Relaxed structures from a DFT study of the gas-phase protolysis BBr3 + HI → BBr2I + HBr

They can include metastable forms and fragments. Learned potentials proposed many of the starting structures.

A free molecule (1 B, 2 Br and 1 I atoms, singlet), relaxed in ωB97X-D3(BJ):
4
pbc="F F F"
Br -1.638 0.721 0.689
B -0.034 -0.03 0.024
Br 0.307 -1.876 0.252
I 1.365 1.185 -0.965
